Relaxed surfaces of Li2MgGa (P-43m)

Miller indices refer to the conventional cell with roughly a = 6.5 Å. A slab's termination, or an adsorbate's site, needn't be the most stable one. Unless it was free, the lattice is the bulk crystal's, which may come from another functional.

A (111) slab (12 Ga, 24 Li and 12 Mg atoms), relaxed in r2SCAN with the first 20 atoms held:
48
Lattice="9.1546 0 0 4.5773 7.9281 0 0 0 25.2749" pbc="T T F"
Li 4.577 2.643 10.64
Li 9.155 2.461 10.897
Li 6.708 6.698 10.897
Li 11.601 6.698 10.897
Li 0 0 11.767
Mg 4.577 0 11.767
Mg 2.289 3.964 11.767
Mg 6.866 3.964 11.767
Ga 2.215 1.279 12.672
Ga 6.94 1.279 12.672
Ga 4.577 5.37 12.672
Ga 9.155 5.285 12.792
Mg 4.577 2.643 13.636
Li 9.155 2.643 13.636
Li 6.866 6.607 13.636
Li 11.443 6.607 13.636
Li 0 0 14.378
Li 7.023 4.055 14.635
Li 11.286 4.055 14.635
Li 9.155 7.746 14.635
Li 2.279 1.316 7.265
Li 6.875 1.316 7.265
Li 4.577 5.296 7.265
Li 4.577 2.643 8.139
Mg 9.155 2.892 8.081
Mg 7.082 6.482 8.081
Mg 11.227 6.482 8.081
Ga 0 0 8.645
Ga 4.577 0.134 8.911
Ga 2.405 3.897 8.911
Ga 6.75 3.897 8.911
Li 2.297 1.326 9.898
Li 6.858 1.326 9.898
Li 4.577 5.276 9.898
Mg 9.155 5.285 9.933
Li 9.155 5.285 15.482
Mg 2.269 1.31 15.615
Mg 6.885 1.31 15.615
Mg 4.577 5.308 15.615
Ga 4.577 2.643 16.307
Ga 9.155 2.762 16.474
Ga 6.97 6.547 16.474
Ga 11.34 6.547 16.474
Mg 0 0 17.323
Li 4.577 0.223 17.433
Li 2.482 3.853 17.433
Li 6.673 3.853 17.433
Li 9.155 5.285 17.967

A (111) slab (12 Ga, 24 Li and 12 Mg atoms), relaxed in r2SCAN with the first 16 atoms held:
48
Lattice="9.1546 0 0 4.5773 7.9281 0 0 0 24.7905" pbc="T T F"
Li 9.155 5.285 10.897
Li 2.446 1.412 11.154
Li 6.708 1.412 11.154
Li 4.577 5.104 11.154
Li 4.577 2.643 12.025
Mg 9.155 2.643 12.025
Mg 6.866 6.607 12.025
Mg 11.443 6.607 12.025
Ga 4.577 0.085 12.929
Ga 2.362 3.922 12.929
Ga 6.792 3.922 12.929
Ga 0 0 13.049
Li 2.289 1.321 13.893
Li 6.866 1.321 13.893
Li 4.577 5.285 13.893
Mg 9.155 5.285 13.893
Li 0 0 7.296
Li 6.958 4.017 7.47
Li 11.351 4.017 7.47
Li 9.155 7.822 7.47
Mg 2.294 1.325 8.446
Mg 6.86 1.325 8.446
Mg 4.577 5.279 8.446
Li 9.155 5.285 8.435
Ga 9.155 2.71 9.029
Ga 6.924 6.573 9.029
Ga 11.385 6.573 9.029
Ga 4.577 2.643 9.147
Li 6.876 3.97 10.119
Li 11.433 3.97 10.119
Li 9.155 7.917 10.119
Mg 0 0 10.15
Li 4.577 2.643 14.612
Li 9.155 2.449 14.924
Li 6.698 6.704 14.924
Li 11.611 6.704 14.924
Mg 6.881 3.973 15.87
Mg 11.428 3.973 15.87
Mg 9.155 7.911 15.87
Li 0 0 16.1
Ga 2.26 1.305 16.575
Ga 6.895 1.305 16.575
Ga 4.577 5.319 16.575
Ga 9.155 5.285 16.667
Mg 4.577 2.643 17.503
Li 9.155 2.691 17.708
Li 6.907 6.583 17.708
Li 11.402 6.583 17.708

A (110) slab (12 Ga, 24 Li and 12 Mg atoms), relaxed in r2SCAN with the first 16 atoms held:
48
Lattice="6.4733 0 0 0 9.1546 0 0 0 25.9207" pbc="T T F"
Li 0 0 11.737
Li 3.237 0 11.737
Li 4.966 2.131 11.737
Ga 1.566 2.215 11.737
Mg 0 4.577 11.737
Mg 3.237 4.577 11.737
Ga 1.566 6.94 11.737
Li 4.966 7.023 11.737
Li 1.507 0 13.868
Ga 4.907 0 13.952
Li 0 2.289 14.026
Mg 3.237 2.289 14.026
Li 0 6.866 14.026
Mg 3.237 6.866 14.026
Ga 4.907 4.577 14.1
Li 1.507 4.577 14.183
Li 0.206 4.577 6.93
Mg 0.111 0 7.06
Mg 3.159 0 7.199
Li 3.093 4.577 7.165
Ga 1.553 2.307 7.3
Li 4.995 2.377 7.265
Ga 1.553 6.848 7.3
Li 4.995 6.778 7.265
Ga 4.95 4.577 9.217
Li 1.46 4.577 9.307
Ga 4.953 0 9.41
Mg 3.247 2.301 9.476
Li 6.469 2.296 9.522
Mg 3.247 6.854 9.476
Li 6.469 6.858 9.522
Li 1.482 0 9.615
Li 3.216 4.577 16.232
Mg 3.238 0 16.278
Mg 6.47 0 16.316
Li 4.97 2.44 16.261
Li 0.027 4.577 16.278
Li 4.97 6.714 16.261
Ga 1.582 2.353 16.457
Ga 1.582 6.801 16.457
Ga 4.892 4.577 18.346
Li 1.545 4.577 18.377
Ga 4.862 0 18.586
Mg 3.392 2.31 18.62
Mg 3.392 6.844 18.62
Li 1.576 0 18.684
Li 6.347 2.287 18.677
Li 6.347 6.867 18.677

A (100) slab (8 Ga, 16 Li and 8 Mg atoms), relaxed in r2SCAN with the first 16 atoms held:
32
Lattice="6.4733 0 0 0 6.4733 0 0 0 25.7596" pbc="T T F"
Li 0 0 10.397
Mg 3.237 0 10.397
Mg 0 3.237 10.397
Mg 3.237 3.237 10.397
Li 4.966 1.507 12.126
Ga 1.566 1.566 12.067
Ga 4.907 4.907 12.067
Li 1.507 4.966 12.126
Li 0 0 13.633
Li 3.237 0 13.633
Li 0 3.237 13.633
Mg 3.237 3.237 13.633
Li 1.507 1.507 15.14
Li 4.966 4.966 15.14
Ga 4.907 1.566 15.2
Ga 1.566 4.907 15.2
Li 0 0 7.047
Li 3.237 0 7.168
Li 0 3.237 7.168
Mg 3.237 3.237 7.259
Ga 4.92 1.554 8.648
Ga 1.554 4.92 8.648
Li 1.494 1.494 8.811
Li 4.979 4.979 8.811
Li 0 0 16.844
Mg 3.237 0 16.878
Mg 0 3.237 16.878
Mg 3.237 3.237 16.901
Ga 1.545 1.545 18.404
Ga 4.928 4.928 18.404
Li 4.999 1.475 18.894
Li 1.475 4.999 18.894

A (210) slab (16 Ga, 32 Li and 16 Mg atoms), relaxed in r2SCAN with the first 24 atoms held:
64
Lattice="6.4733 0 0 0 14.4747 0 0 0 25.2258" pbc="T T F"
Li 4.966 10.707 10.729
Ga 4.907 3.595 10.848
Ga 1.566 10.786 10.755
Li 1.507 3.569 10.928
Li 0 5.79 11.502
Mg 3.237 5.79 11.502
Mg 0 13.027 11.502
Mg 3.237 13.027 11.502
Li 1.507 8.011 12.077
Ga 1.566 0.794 12.249
Ga 4.907 7.984 12.156
Li 4.966 0.873 12.276
Li 0 2.895 12.95
Li 3.237 2.895 12.95
Li 0 10.132 12.95
Mg 3.237 10.132 12.95
Li 4.966 4.917 13.624
Ga 1.566 4.996 13.65
Ga 4.907 12.28 13.743
Li 1.507 12.254 13.823
Li 0 0 14.397
Mg 3.237 0 14.397
Mg 0 7.237 14.397
Mg 3.237 7.237 14.397
Li 6.411 7.182 7.148
Li 0.085 14.352 7.102
Mg 3.344 7.226 7.344
Li 3.168 14.45 7.256
Ga 1.54 2.025 7.907
Li 4.999 2.058 7.889
Ga 4.926 9.311 8
Li 1.497 9.373 8.023
Mg 0.069 4.315 8.551
Mg 3.188 4.296 8.591
Mg 3.337 11.557 8.564
Li 6.388 11.575 8.575
Ga 4.919 13.805 9.215
Ga 1.544 6.58 9.295
Li 1.518 13.818 9.344
Li 5.016 6.588 9.501
Mg 3.245 1.465 10.063
Li 6.453 1.461 10.113
Li 0.018 8.689 10.064
Li 3.216 8.689 10.102
Li 1.493 2.235 14.961
Ga 4.933 2.185 15.095
Li 4.963 9.547 15.113
Ga 1.585 9.47 15.25
Li 3.159 11.632 15.695
Li 6.417 4.366 15.759
Mg 3.268 4.369 15.867
Li 0.049 11.622 15.921
Ga 1.615 13.768 16.529
Ga 4.917 6.54 16.595
Li 4.8 13.505 16.795
Li 1.392 6.285 16.954
Mg 3.175 1.531 17.288
Mg 3.279 8.632 17.345
Mg 0.004 1.424 17.36
Li 6.389 8.766 17.379
Ga 4.696 10.892 17.659
Ga 1.473 3.634 17.805
Li 1.867 11.486 18.14
Li 5.174 4.266 18.266

A (100) slab (16 Ga, 32 Li and 16 Mg atoms), relaxed in r2SCAN:
64
Lattice="6.4733 0 0 0 12.9465 0 0 0 27.2665" pbc="T T F"
Li 0.09 0.026 7.144
Li 0.054 9.748 7.151
Li 3.173 12.898 7.231
Mg 3.157 9.78 7.292
Li 1.463 4.856 8.279
Li 5.002 7.507 8.37
Li 4.877 2.093 8.451
Ga 1.568 8.008 8.609
Ga 4.94 11.382 8.625
Ga 1.624 1.635 8.676
Li 1.466 11.458 8.947
Ga 4.906 4.845 8.996
Mg 3.322 0.071 10.334
Li 6.392 0.132 10.332
Mg 6.409 9.584 10.311
Li 0.077 6.469 10.385
Mg 3.164 6.485 10.363
Mg 3.258 9.652 10.382
Mg 0.08 3.204 10.458
Mg 3.173 3.237 10.454
Ga 1.543 11.386 11.95
Li 1.545 1.462 12.129
Ga 4.903 1.585 12.098
Ga 1.564 4.928 12.123
Li 4.953 4.976 12.107
Li 1.499 7.973 12.146
Ga 4.901 7.991 12.052
Li 5.007 11.436 12.065
Mg 3.232 9.723 13.575
Li 6.472 9.704 13.589
Li 0.028 12.939 13.602
Li 3.236 12.929 13.602
Li 0.001 3.23 13.678
Mg 3.242 3.249 13.691
Li 3.237 6.456 13.664
Li 6.445 6.466 13.665
Li 4.974 1.5 15.121
Li 4.928 7.935 15.137
Ga 4.909 11.402 15.143
Ga 1.572 1.517 15.215
Li 1.466 4.962 15.202
Ga 1.57 8.059 15.169
Li 1.52 11.449 15.159
Ga 4.93 4.912 15.317
Mg 3.3 9.71 16.812
Mg 6.394 9.678 16.808
Mg 3.31 0.012 16.903
Mg 3.215 3.179 16.884
Mg 3.152 6.544 16.933
Li 0.082 6.605 16.935
Li 6.396 12.942 16.882
Mg 0.064 3.11 16.956
Li 5.007 4.985 18.32
Ga 1.568 11.318 18.271
Ga 1.534 4.908 18.641
Ga 4.849 8.108 18.591
Ga 4.905 1.535 18.658
Li 1.596 8.566 18.816
Li 1.471 1.034 18.897
Li 5.01 11.329 18.988
Mg 3.317 3.307 19.975
Li 3.3 6.425 20.036
Li 6.419 3.275 20.115
Li 6.384 6.5 20.122
